Relaxed structures from a DFT study of these cases:
- the reaction Hf(tfac)3* + Htfac(g) → Hf(tfac)4* + H* (on O) (tfac = trifluoroacetylacetonate) at a top Hf atom (originally bonded to 5 O) on bare amorphous HfO2
- the reaction Hf(tfac)4* + 4 H* (on O) → Hf vacancy holding 4 H + Hf(tfac)4(g) (tfac = trifluoroacetylacetonate) at a top Hf atom (originally bonded to 5 O) on bare amorphous HfO2
- the reaction Hf* + 4 Htfac(g) → Hf vacancy holding 4 H + Hf(tfac)4(g) (tfac = trifluoroacetylacetonate) at a top Hf atom (originally bonded to 5 O) on bare amorphous HfO2
- a top Hf atom (originally bonded to 5 O) carrying 3 tfac (the surface has 3 H on its O atoms; tfac = trifluoroacetylacetonate) on bare amorphous HfO2
- a top Hf atom (originally bonded to 5 O) carrying 4 tfac (the surface has 4 H on its O atoms; tfac = trifluoroacetylacetonate) on bare amorphous HfO2

They can include metastable forms and reference structures, such as a clean host or a free molecule. Learned potentials proposed many of the starting structures, and made any amorphous part.

A slab (C20F12H26Hf28O67), relaxed in r2SCAN+rVV10 with the first 49 atoms held:
153
Lattice="11.0452 0 0 -0.3012 10.8186 0 0 0 30" pbc="T T F"
H 3.936 6.808 6
O 4.147 7.473 6.655
H 0.503 1.544 7.021
H 2.618 3.776 7.005
O 1.034 0.885 7.479
O 1.971 3.436 7.627
H 6.892 8.544 7.691
O 1.544 9.102 7.87
O 9.528 8.735 8.066
Hf 3.057 7.979 8.209
H 4.377 10.627 8.22
O 2.018 6.307 8.3
O 4.565 9.685 8.312
O 6.901 8.257 8.61
Hf -0.088 9.996 8.559
O 10.165 4.413 8.75
Hf 2.333 1.742 8.914
O 4.261 1.958 8.916
Hf 1.026 4.792 8.981
H 6.879 6.044 8.958
O 9.872 0.572 9.287
O 6.962 5.309 9.578
O 7.571 2.533 9.751
Hf 8.725 8.243 9.782
O 1.72 0.124 9.932
Hf 5.617 9.168 10.042
O 1.548 3.061 10.13
Hf 8.717 4.309 10.109
O 3.958 7.954 10.117
Hf 5.618 2.347 10.356
O 9.403 6.454 10.389
O 10.53 9.066 10.431
O 5.564 0.263 10.567
Hf 8.797 1.012 10.78
O 7.66 9.826 10.836
O 0.983 5.385 10.872
O 5.046 4.194 10.951
O 6.887 7.56 10.973
O 9.74 2.813 11.216
Hf 6.206 5.764 11.69
O 1.466 8.172 11.661
Hf 0.733 10.249 11.7
Hf -0.152 6.857 11.828
Hf 0.517 3.438 11.92
O 7.726 4.499 11.956
O 4.279 2.079 12.061
O 6.846 1.814 12.203
Hf 3.387 7.977 12.179
O 5.192 9.052 12.168
O 9.956 0.197 12.265
O 1.013 1.483 12.347
O 4.153 6.138 12.371
O 10.336 5.024 12.617
O 2.849 10.197 12.596
Hf 5.152 0.304 12.68
Hf 3.958 3.941 12.713
O 9.356 8.141 12.747
Hf 7.37 8.717 12.726
O 2.032 4.131 13.208
O 6.765 6.881 13.405
Hf 7.459 3.127 13.634
O 6.68 10.454 13.56
O 5.733 4.43 13.652
O 0.471 9.897 13.699
O 0.305 6.946 13.871
Hf 10.76 1.064 13.979
O -0.032 3.114 14.21
O 3.149 8.234 14.269
O 8.754 1.685 14.364
O 4.51 0.325 14.623
O 3.829 2.975 14.575
Hf 10.491 5.222 14.631
O 8.44 4.73 14.682
Hf 10.212 8.517 14.702
Hf 2.296 10.18 14.727
H 3.077 7.507 14.898
O 7.95 8.666 14.892
O 1.577 1.167 15.035
O 6.318 2.434 15.232
Hf 1.935 3.206 15.165
Hf 7.583 6.519 15.173
Hf 7.699 10.786 15.214
O 9.681 10.473 15.347
Hf 5.105 4.157 15.734
O 9.559 6.803 15.691
O 0.929 8.928 15.898
O 0.888 4.803 15.971
O 6.17 5.765 16.25
O 3.248 4.572 16.388
F 5.02 8.363 16.427
Hf 5.101 1.026 16.472
H 1.177 8.304 16.597
O 3.145 10.472 16.641
O 6.751 0.086 16.725
H 0.083 0.443 17.133
H 10.639 2.142 17.32
O 2.106 2.508 17.341
O 5.237 2.945 17.376
H 2.651 10.292 17.447
H 8.277 3.471 17.567
O 3.294 6.748 17.636
C 5.211 8.118 17.725
C 0.096 1.308 17.807
O 0.593 6.838 17.772
F 9.592 9.124 17.849
Hf 1.838 5.055 17.903
F 6.541 7.995 17.922
O 10.654 4.343 17.973
C 1.519 1.629 18.071
H 4.563 3.131 18.055
C 4.404 6.904 18.203
F 4.817 9.189 18.433
C 8.369 4.048 18.49
C 9.625 4.865 18.451
C 10.603 7.075 18.483
O 4.511 0.987 18.618
H 7.477 4.66 18.618
H 10.61 1.024 18.713
C 10.369 8.551 18.797
F 0.478 9.227 18.841
C 9.626 6.209 18.907
C 2.166 0.944 19.124
O 3.576 4.304 19.065
C 4.981 6.179 19.243
H 8.435 3.331 19.315
C 3.523 0.798 19.376
H 8.765 6.606 19.426
O 1.183 3.738 19.648
C 4.557 4.907 19.616
H 5.898 6.558 19.669
H 1.505 0.492 19.846
O 1.936 6.31 19.774
F 9.749 8.735 19.972
H 5.663 3.194 20.223
C 5.314 4.138 20.65
C 3.912 0.325 20.793
F 4.726 10.412 20.792
F 10.605 2.068 20.876
C 1.086 3.895 20.892
H 6.162 4.695 21.043
C 1.894 6.17 21.025
F 2.649 10.42 21.386
H 4.634 3.88 21.464
H 3.204 7.767 21.507
F 4.143 1.401 21.574
C 0.44 2.722 21.65
C 1.479 4.983 21.651
H 1.504 8.152 21.664
C 2.245 7.37 21.845
F 1.363 1.832 22.057
F 10.825 3.133 22.745
H 1.36 4.955 22.723
H 2.284 7.154 22.911
